Relaxed surfaces of Sr2AlNbO6 (Fm-3m)

Miller indices refer to the conventional cell with roughly a = 7.8 Å. A slab's termination, or an adsorbate's site, needn't be the most stable one. Unless it was free, the lattice is the bulk crystal's, which may come from another functional.

A (311) slab (10 Al, 10 Nb, 60 O and 20 Sr atoms), relaxed in r2SCAN:
100
Lattice="9.5376 0 0 3.1792 10.5443 0 0 0 27.14" pbc="T T F"
O 8.647 0.298 6.67
Nb 0.4 0.154 7.887
O 1.76 1.546 8.07
Sr 6.571 0.9 8.31
O 9.041 8.842 8.316
O 4.194 9.016 8.318
O 7.393 3.527 8.403
Sr 8.036 6.073 8.444
O 3.345 6.461 8.459
Al 4.778 7.247 9.015
Al 3.219 1.779 9.111
O 4.665 2.804 9.104
O 6.469 7.982 9.186
Sr 11.167 7.833 9.289
O 3.929 0.22 9.399
O 8.855 0.442 9.391
O 5.66 5.564 9.404
O 10.152 5.42 9.481
Sr 9.501 3.041 9.651
Nb 6.279 3.819 9.924
Nb 7.994 9.031 9.86
Sr 3.112 4.911 10.292
O 2.417 2.295 10.592
O 8.736 7.374 10.643
O 9.565 10.109 10.641
O 7.089 2.074 10.664
O 4.226 7.55 10.73
O 7.87 4.77 10.791
Sr 4.827 10.023 10.864
Al 9.542 5.736 11.191
Al 7.945 0.479 11.257
O 5.347 3.989 11.727
O 11.176 6.692 11.674
O 11.946 9.381 11.685
Sr 4.81 1.382 11.844
O 9.536 1.437 11.754
Sr 6.39 6.68 11.79
O 7.059 9.266 11.766
O 10.295 4.118 11.875
Nb 3.169 7.677 12.397
Nb 1.572 2.445 12.483
Sr 7.884 3.327 12.944
Sr 9.505 8.643 12.859
O 2.435 0.722 12.964
O 7.266 0.676 13.008
O 3.981 6.003 13.048
O 8.859 6.074 12.951
O 4.731 8.722 13.125
O 3.131 3.399 13.177
Al 4.769 4.314 13.57
Al 6.358 9.586 13.57
O 6.407 5.228 13.963
O 7.986 10.45 14.015
O 5.557 2.624 14.092
O 11.809 7.951 14.132
O 10.216 2.553 14.189
Sr 1.654 5.3 14.196
O 7.102 7.905 14.176
Sr 3.212 10.528 14.281
Nb 6.369 0.95 14.743
Nb 7.966 6.182 14.657
Sr 3.148 1.947 15.35
O 8.78 4.509 15.265
Sr 4.728 7.245 15.296
O 4.19 4.638 15.413
O 9.539 7.191 15.386
O 5.658 9.905 15.374
O 7.899 1.935 15.466
O 10.309 9.79 15.455
Al 9.533 2.891 15.949
Al 11.13 8.148 15.883
O 1.667 3.857 16.349
Sr 7.89 9.148 16.276
O 5.312 1.077 16.41
O 0.802 1.253 16.497
O 7.121 6.332 16.548
O 2.448 6.553 16.476
O 3.152 9.063 16.499
Sr 6.426 3.716 16.848
Nb 3.259 4.808 17.216
Nb 4.723 10.14 17.28
Sr 9.574 5.586 17.489
O 3.878 3.063 17.736
O 8.923 3.207 17.659
O 10.22 8.185 17.749
O 5.608 8.407 17.741
Sr 7.908 0.794 17.851
O 3.069 0.645 17.954
O 4.872 5.823 18.036
Al 6.319 6.848 18.029
Al 4.76 1.38 18.125
O 6.193 2.166 18.681
Sr 1.502 2.554 18.696
O 2.145 5.1 18.737
Sr 2.967 7.727 18.83
O 8.523 10.155 18.822
O 3.676 10.33 18.824
O 7.778 7.081 19.07
Nb 9.138 8.473 19.253
O 10.429 8.33 20.47

A (311) slab (5 Al, 5 Nb, 30 O and 10 Sr atoms), relaxed in r2SCAN with the first 20 atoms held:
50
Lattice="5.5066 0 0 -2.7533 9.1316 0 0 0 26.5636" pbc="T T F"
Nb 0 0 11.222
O 1.401 1.268 11.82
O 4.105 1.268 11.82
O 0 5.826 11.777
Sr 2.753 5.811 11.809
Al 2.753 2.49 12.396
O 1.401 3.713 12.972
O 4.105 3.713 12.972
Sr 0 8.301 12.983
O 2.753 8.287 13.015
Nb 0 4.981 13.57
O 2.753 1.675 14.125
Sr 0 1.66 14.157
O -1.401 6.248 14.168
O 1.401 6.248 14.168
Al 2.753 7.471 14.744
Sr 2.753 4.151 15.331
O -1.401 8.694 15.32
O 1.401 8.694 15.32
O 0 4.136 15.363
Al 0 1.968 7.918
O 1.426 2.889 8.171
O 4.08 2.889 8.171
Sr 2.753 7.471 8.377
O 0 7.657 8.357
Nb 2.753 4.085 8.984
O 0 0.767 9.208
Sr 2.753 0.659 9.408
O -1.409 5.412 9.36
O 1.409 5.412 9.36
Al 0 6.683 9.896
O 2.753 3.295 10.644
O -1.388 7.867 10.587
O 1.388 7.867 10.587
Sr 0 3.404 10.837
Nb 2.753 0.82 15.99
O 1.347 2.127 16.426
O 4.16 2.127 16.426
O 2.753 6.555 16.382
Sr 0 6.653 16.757
Al 0 3.246 17.257
O 2.753 0.198 17.755
O 1.404 4.4 17.754
O 4.103 4.4 17.754
Sr 2.753 9.115 17.895
Nb 2.753 5.913 18.178
Sr 2.753 2.472 18.735
O 0 2.192 18.765
O -1.425 7 18.786
O 1.425 7 18.786

A (100) slab (3 Al, 3 Nb, 18 O and 6 Sr atoms), relaxed in r2SCAN with the first 10 atoms held:
30
Lattice="5.5066 0 0 0 5.5066 0 0 0 25.1693" pbc="T T F"
Sr 2.753 0 11.629
Sr 0 2.753 11.629
O 2.753 2.753 11.594
O 0 0 11.664
Al 0 0 13.576
O 1.352 1.352 13.576
O 4.155 1.352 13.576
Nb 2.753 2.753 13.576
O 1.352 4.155 13.576
O 4.155 4.155 13.576
O 0 0 7.687
O 2.753 2.753 7.718
Sr 2.753 0 7.865
Sr 0 2.753 7.865
Al 2.753 2.753 9.597
Nb 0 0 9.668
O 1.4 1.4 9.673
O 4.107 1.4 9.673
O 1.4 4.107 9.673
O 4.107 4.107 9.673
O 0 0 15.517
Sr 2.753 0 15.626
Sr 0 2.753 15.626
O 2.753 2.753 15.552
Nb 0 0 17.403
Al 2.753 2.753 17.365
O 1.396 1.396 17.485
O 4.111 1.396 17.485
O 1.396 4.111 17.485
O 4.111 4.111 17.485

A (110) slab (8 Al, 8 Nb, 48 O and 16 Sr atoms), relaxed in r2SCAN:
80
Lattice="7.7874 0 0 0 11.0131 0 0 0 26.4626" pbc="T T F"
O 7.764 4.132 7.679
O 0.007 9.639 7.679
O 7.734 1.506 7.822
O 0.037 7.012 7.822
Nb 0.165 5.504 8.801
Nb 7.606 11.011 8.801
O 2.209 5.443 8.893
O 5.562 10.949 8.893
O 2.162 0.021 8.958
Sr 1.714 2.675 9.02
Sr 6.041 2.89 9.007
O 5.609 5.527 8.958
Sr 6.057 8.182 9.02
Sr 1.73 8.396 9.007
Al 3.863 0.134 9.421
Al 3.908 5.64 9.421
O 3.941 1.775 10.075
O 3.83 7.282 10.075
O 0.012 4.082 10.414
O 7.76 9.588 10.414
O 7.723 1.345 10.557
O 0.048 6.851 10.557
O 3.886 4.434 10.695
O 3.885 9.941 10.695
Sr 1.773 0.004 11.779
Sr 5.933 0.018 11.834
O 1.916 2.713 11.795
Nb 3.888 2.795 11.848
Al 7.778 2.764 11.786
Sr 1.838 5.524 11.834
Sr 5.998 5.511 11.779
O 5.856 8.219 11.795
Nb 3.884 8.302 11.848
Al 7.781 8.271 11.786
O 5.859 2.79 11.865
O 1.912 8.297 11.865
O 3.89 1.248 13.056
O 0.046 4.202 13.073
O 3.882 6.755 13.056
O 7.725 9.709 13.073
O 3.831 4.047 13.334
O 3.94 9.553 13.334
O 7.783 1.494 13.35
O 7.775 7.001 13.35
O 5.806 5.459 14.541
O 1.965 10.965 14.541
O 5.809 0.03 14.611
Sr 2.039 2.725 14.572
Sr 5.667 2.738 14.628
O 1.962 5.536 14.611
Al 3.887 5.485 14.62
Nb 7.777 5.454 14.558
Sr 2.104 8.245 14.628
Sr 5.732 8.231 14.572
Al 3.884 10.992 14.62
Nb 7.781 10.96 14.558
O 7.779 3.815 15.711
O 7.78 9.321 15.711
O 3.829 1.398 15.85
O 3.942 6.904 15.85
O 3.866 4.167 15.992
O 3.905 9.674 15.992
O 0.047 0.967 16.331
O 7.724 6.474 16.331
Al 7.756 2.609 16.985
Al 0.015 8.115 16.985
Sr 5.607 0.067 17.387
O 6.056 2.722 17.449
Sr 5.624 5.359 17.399
Sr 2.164 5.574 17.387
O 1.715 8.228 17.449
Sr 2.147 10.866 17.399
O 1.669 2.806 17.513
O 6.102 8.313 17.513
Nb 3.713 2.745 17.605
Nb 4.058 8.251 17.605
O 3.841 1.237 18.584
O 3.93 6.743 18.584
O 3.901 4.117 18.727
O 3.871 9.623 18.727

A (210) slab (6 Al, 6 Nb, 36 O and 12 Sr atoms), relaxed in r2SCAN:
60
Lattice="7.7874 0 0 -3.8937 8.7066 0 0 0 25.8792" pbc="T T F"
O -0.202 5.372 7.739
Sr 2.04 1.043 7.948
O -2.201 7.205 8.254
O 2.105 6.831 8.509
O 0.174 2.489 8.565
O 3.679 2.768 8.691
Nb 0.129 6.88 8.676
Al 3.917 7.082 8.893
Sr 5.764 4.083 9.004
O 3.84 0.054 9.25
Sr 1.939 4.256 9.453
O 3.83 8.596 9.733
O 4.042 5.801 10.096
Al 3.878 1.775 10.245
Nb -0.087 1.8 10.3
O 5.762 1.834 10.336
O 1.958 1.643 10.44
O -0.043 6.235 10.399
O 0.004 3.609 11.074
Sr -1.934 7.903 11.265
Sr 1.942 7.923 11.321
O 3.845 3.368 11.365
O 1.927 5.312 11.947
O 3.95 0.727 11.985
Nb 3.925 5.169 12.048
O -1.903 5.219 12.121
Al 0.005 5.195 12.095
O -0.103 1 12.207
O 3.898 7.056 12.798
Sr 1.92 2.58 12.923
Sr 5.867 2.644 12.957
O -0.005 6.874 13.081
O 0.103 4.224 13.672
Al -0.005 0.029 13.784
O 1.903 0.005 13.758
Nb 3.862 0.055 13.831
O 3.838 4.497 13.895
O 1.967 8.619 13.932
O 3.942 1.856 14.514
Sr -1.959 6.027 14.615
Sr 1.952 6.008 14.558
O -0.004 1.615 14.806
O 5.829 3.581 15.439
O 2.026 3.39 15.543
O 3.936 7.695 15.481
Nb 0.087 3.424 15.58
Al 3.91 3.449 15.634
O -0.148 8.13 15.783
O 0.063 5.335 16.146
Sr 5.848 0.968 16.426
O 3.948 5.17 16.629
Sr 2.023 1.141 16.875
Al -0.023 6.849 16.986
O 4.109 2.456 17.188
Nb 3.765 7.051 17.203
O -0.174 2.735 17.314
O 1.789 7.099 17.37
O -1.693 6.726 17.625
Sr 5.747 4.181 17.931
O -3.692 8.559 18.14
